Relaxed point defects in CaCo2Si3 (I4/mmm)

Each is one defect in a periodic cell, named by the atoms that it adds and removes. Nearby atoms may have rearranged, and its site needn't be the most stable one. Unless it was free, the lattice is the bulk crystal's, which may come from another functional.

One Ca vacancy (Ca17Co36Si54, net moment 2.4 μB), relaxed in r2SCAN:
107
Lattice="11.707 0 0 -5.8535 -5.8535 11.8313 0 -23.4139 23.6625" pbc="T T T"
Ca 1.947 -1.947 3.575
Ca 5.853 -1.945 3.581
Ca 9.76 -1.947 3.575
Si 0 -3.886 4.746
Si 3.901 -3.901 4.732
Si 7.806 -3.901 4.732
Co 0 -5.853 5.92
Co 3.904 -5.853 5.92
Co 7.803 -5.853 5.92
Co -1.954 -3.895 5.926
Co 1.954 -3.895 5.926
Co 5.853 -3.904 5.92
Si 1.951 -5.853 7.105
Si 5.853 -5.853 7.113
Si 9.756 -5.853 7.105
Ca 0 -7.811 8.262
Ca 3.896 -7.811 8.259
Ca 7.811 -7.811 8.259
Co -1.943 -5.853 9.537
Co 1.943 -5.853 9.537
Co 5.853 -5.853 9.541
Si 3.887 -9.754 10.636
Si 7.82 -9.754 10.636
Si -1.953 -7.82 10.636
Si 1.953 -7.82 10.636
Si 5.853 -7.811 10.644
Si -3.896 -5.853 10.644
Si 3.896 -5.853 10.644
Si 0 -9.81 10.661
Si 0 -5.853 10.651
Si 1.959 -11.707 13.02
Si 5.853 -11.707 13.008
Si 9.748 -11.707 13.02
Si 3.902 -9.763 13.002
Si 7.805 -9.763 13.002
Si 0 -9.748 13.02
Si -1.944 -7.805 13.002
Si 1.944 -7.805 13.002
Si 5.853 -7.805 13.006
Co 1.957 -13.664 14.126
Co 5.853 -13.661 14.122
Co 9.75 -13.664 14.126
Co 5.853 -9.753 14.122
Co -1.957 -9.75 14.126
Co 1.957 -9.75 14.126
Ca 0 -11.707 15.402
Ca 3.909 -11.707 15.412
Ca 7.798 -11.707 15.412
Si -1.953 -13.66 16.563
Si 1.953 -13.66 16.563
Si 5.853 -13.674 16.577
Co 0 -17.56 17.751
Co 3.92 -17.56 17.767
Co 7.787 -17.56 17.767
Co -1.958 -15.606 17.757
Co 1.958 -15.606 17.757
Co 5.853 -15.627 17.767
Co -3.899 -13.665 17.757
Co 0 -13.656 17.751
Co 3.899 -13.665 17.757
Si 0 -15.609 18.936
Si 3.925 -15.632 18.945
Si 7.782 -15.632 18.945
Ca -1.957 -17.56 20.093
Ca 1.957 -17.56 20.093
Co 0 -19.503 21.368
Co 3.934 -19.48 21.354
Co 7.773 -19.48 21.354
Co -3.934 -15.641 21.354
Co 0 -15.617 21.368
Co 3.934 -15.641 21.354
Si 0 -21.456 22.475
Si 3.901 -21.447 22.467
Si 7.806 -21.447 22.467
Si -1.967 -19.513 22.467
Si 1.967 -19.513 22.467
Si 5.853 -19.457 22.493
Si -3.957 -17.56 22.493
Si 0 -17.56 22.482
Si 3.957 -17.56 22.493
Si 1.951 -23.414 24.838
Si 5.853 -23.414 24.839
Si 9.756 -23.414 24.838
Si 0 -21.463 24.838
Si 3.91 -21.462 24.833
Si 7.797 -21.462 24.833
Si -1.952 -19.504 24.833
Si 1.952 -19.504 24.833
Si 5.853 -19.519 24.851
Co 0 -23.414 25.952
Co 3.9 -23.414 25.953
Co 7.807 -23.414 25.953
Ca -1.947 -21.467 27.238
Ca 1.947 -21.467 27.238
Ca 5.853 -21.469 27.243
Si -3.886 -23.414 28.409
Si 0 -23.414 28.393
Si 3.886 -23.414 28.409
Co -3.895 -25.368 29.588
Co 3.895 -25.368 29.588
Co 0 -25.347 29.598
Si 5.853 -25.365 30.767
Si -1.929 -25.343 30.776
Si 1.929 -25.343 30.776
Ca -3.896 -27.31 31.922
Ca 0 -27.31 31.924
Ca 3.896 -27.31 31.922

One Co vacancy (Ca18Co35Si54), relaxed in r2SCAN:
107
Lattice="11.707 0 0 -5.8535 -5.8535 11.8313 0 -23.4139 23.6625" pbc="T T T"
Ca 1.91 -1.91 3.563
Ca 5.853 -1.939 3.579
Ca 9.797 -1.91 3.563
Si 0 -3.902 4.718
Si 3.892 -3.892 4.725
Si 7.815 -3.892 4.725
Co 0 -5.853 5.921
Co -1.945 -3.901 5.919
Co 1.945 -3.901 5.919
Co 5.853 -3.897 5.906
Si 1.95 -5.853 7.104
Si 5.853 -5.853 7.09
Si 9.757 -5.853 7.104
Ca 0 -7.806 8.282
Ca 3.905 -7.802 8.257
Ca 7.802 -7.802 8.257
Co -1.913 -5.853 9.54
Co 1.913 -5.853 9.54
Co 5.853 -5.853 9.496
Si 5.853 -7.811 10.62
Si -3.896 -5.853 10.62
Si 3.896 -5.853 10.62
Si 0 -9.726 10.692
Si 3.902 -9.714 10.655
Si 7.805 -9.714 10.655
Si -1.993 -7.805 10.655
Si 1.993 -7.805 10.655
Si 0 -5.853 10.699
Si 3.92 -9.78 13.014
Si 7.787 -9.78 13.014
Si -1.927 -7.787 13.014
Si 1.927 -7.787 13.014
Si 5.853 -7.67 12.995
Si 1.945 -11.707 13.052
Si 5.853 -11.707 13.071
Si 9.762 -11.707 13.052
Si 0 -9.762 13.052
Co 1.984 -13.691 14.133
Co 5.853 -13.746 14.123
Co 9.723 -13.691 14.133
Co -1.984 -9.723 14.133
Co 1.984 -9.723 14.133
Co 5.853 -9.668 14.123
Ca 0 -11.707 15.414
Ca 3.915 -11.707 15.41
Ca 7.792 -11.707 15.41
Si 5.853 -13.658 16.549
Si -1.961 -13.668 16.556
Si 1.961 -13.668 16.556
Co 0 -13.663 17.737
Co -1.956 -11.707 17.737
Co 1.956 -11.707 17.737
Co 0 -17.56 17.752
Co 3.863 -17.56 17.795
Co 7.844 -17.56 17.795
Co 1.953 -15.615 17.75
Co 5.853 -15.57 17.795
Co 9.754 -15.615 17.75
Co 3.908 -13.66 17.75
Co 7.799 -13.66 17.75
Si 0 -15.611 18.936
Si 3.892 -15.599 18.967
Si 7.815 -15.599 18.967
Ca -1.953 -17.56 20.113
Ca 1.953 -17.56 20.113
Ca 5.853 -17.56 20.125
Co 0 -19.474 21.371
Co 3.922 -19.492 21.396
Co 7.785 -19.492 21.396
Co -3.922 -15.629 21.396
Co 0 -15.647 21.371
Co 3.922 -15.629 21.396
Si 0 -21.457 22.451
Si 3.86 -21.463 22.486
Si 7.847 -21.463 22.486
Si -1.951 -19.554 22.486
Si 1.951 -19.554 22.486
Si 5.853 -19.541 22.524
Si -3.873 -17.56 22.524
Si 0 -17.56 22.53
Si 3.873 -17.56 22.524
Si 1.816 -23.414 24.826
Si 9.891 -23.414 24.826
Si 0 -21.598 24.826
Si 3.926 -21.481 24.845
Si 7.781 -21.481 24.845
Si -1.933 -19.488 24.845
Si 1.933 -19.488 24.845
Si 5.853 -23.414 24.902
Si 5.853 -19.505 24.884
Co 3.814 -23.414 25.954
Co 7.893 -23.414 25.954
Ca -1.91 -21.504 27.225
Ca 1.91 -21.504 27.225
Ca 5.853 -21.475 27.242
Si -3.902 -23.414 28.381
Si 3.902 -23.414 28.381
Si 0 -23.414 28.66
Co -3.901 -25.359 29.581
Co 0 -25.404 29.626
Co 3.901 -25.359 29.581
Si -1.961 -25.375 30.798
Si 1.961 -25.375 30.798
Si 5.853 -25.364 30.767
Ca -3.905 -27.319 31.919
Ca 0 -27.315 31.944
Ca 3.905 -27.319 31.919

One Si vacancy (Ca18Co36Si53, net moment 3.5 μB), relaxed in r2SCAN:
107
Lattice="11.707 0 0 -5.8535 -5.8535 11.8313 0 -23.4139 23.6625" pbc="T T T"
Ca 1.913 -1.915 3.573
Ca 5.854 -1.948 3.579
Ca 9.795 -1.915 3.573
Si 0 -3.907 4.726
Si 3.888 -3.898 4.727
Si 7.82 -3.898 4.727
Co 0 -5.858 5.925
Co -1.944 -3.905 5.924
Co 1.944 -3.905 5.924
Co 5.854 -3.899 5.9
Si 1.95 -5.857 7.112
Si 9.757 -5.857 7.112
Si 5.854 -5.849 7.086
Ca 0 -7.799 8.287
Ca 3.902 -7.797 8.266
Ca 7.806 -7.797 8.266
Co 5.854 -5.866 9.49
Co -1.93 -5.851 9.561
Co 1.93 -5.851 9.561
Si 5.854 -7.798 10.64
Si -3.912 -5.828 10.642
Si 3.913 -5.828 10.642
Si 0 -9.747 10.689
Si 3.899 -9.743 10.657
Si 7.809 -9.743 10.657
Si -1.971 -7.809 10.664
Si 1.972 -7.809 10.664
Si 0 -5.851 10.709
Si 1.941 -11.72 13.042
Si 9.767 -11.72 13.042
Si 0 -9.765 13.05
Si 3.917 -9.778 13.015
Si 7.791 -9.778 13.015
Si -1.935 -7.804 13.022
Si 1.935 -7.804 13.022
Si 5.854 -7.673 13.009
Si 5.854 -11.709 13.056
Co 1.981 -13.683 14.136
Co 5.854 -13.726 14.137
Co 9.727 -13.683 14.136
Co -1.985 -9.749 14.133
Co 1.986 -9.749 14.133
Co 5.854 -9.671 14.12
Ca 0 -11.712 15.417
Ca 3.917 -11.722 15.403
Ca 7.791 -11.722 15.403
Si -1.962 -13.675 16.56
Si 1.962 -13.675 16.56
Si 5.854 -13.669 16.566
Co 0 -13.665 17.745
Co -1.957 -11.712 17.742
Co 1.958 -11.712 17.742
Co 0 -17.563 17.755
Co 3.864 -17.562 17.802
Co 7.844 -17.562 17.802
Co -1.951 -15.618 17.756
Co 1.952 -15.618 17.756
Co 5.854 -15.577 17.809
Co -3.905 -13.663 17.757
Co 3.906 -13.663 17.757
Si 0 -15.611 18.945
Si 3.889 -15.601 18.976
Si 7.818 -15.601 18.976
Ca -1.943 -17.564 20.115
Ca 1.944 -17.564 20.115
Ca 5.854 -17.564 20.132
Co 0 -19.502 21.368
Co 3.926 -19.503 21.393
Co 7.781 -19.503 21.393
Co -3.919 -15.617 21.393
Co 0 -15.613 21.382
Co 3.919 -15.617 21.393
Si 0 -21.47 22.403
Si 3.875 -21.458 22.501
Si 7.833 -21.458 22.501
Si -1.958 -19.528 22.487
Si 1.958 -19.528 22.487
Si 5.854 -19.54 22.53
Si -3.872 -17.558 22.514
Si 0 -17.559 22.519
Si 3.872 -17.558 22.514
Si 1.839 -23.452 24.827
Si 9.869 -23.452 24.827
Co 0 -21.616 24.751
Si -1.925 -19.608 24.841
Si 1.925 -19.608 24.841
Si 5.854 -23.417 24.914
Si 3.942 -21.484 24.865
Si 7.766 -21.484 24.865
Si 5.854 -19.523 24.889
Co 3.813 -23.427 25.959
Co 7.894 -23.427 25.959
Ca -1.908 -21.511 27.229
Ca 1.909 -21.511 27.229
Ca 5.854 -21.478 27.253
Si -3.901 -23.417 28.383
Si 3.901 -23.417 28.383
Si 0 -23.415 28.665
Co -3.9 -25.363 29.584
Co 0 -25.406 29.631
Co 3.901 -25.363 29.584
Si -1.961 -25.378 30.803
Si 1.962 -25.378 30.803
Si 5.854 -25.37 30.772
Ca -3.898 -27.318 31.912
Ca 0 -27.324 31.946
Ca 3.899 -27.318 31.912
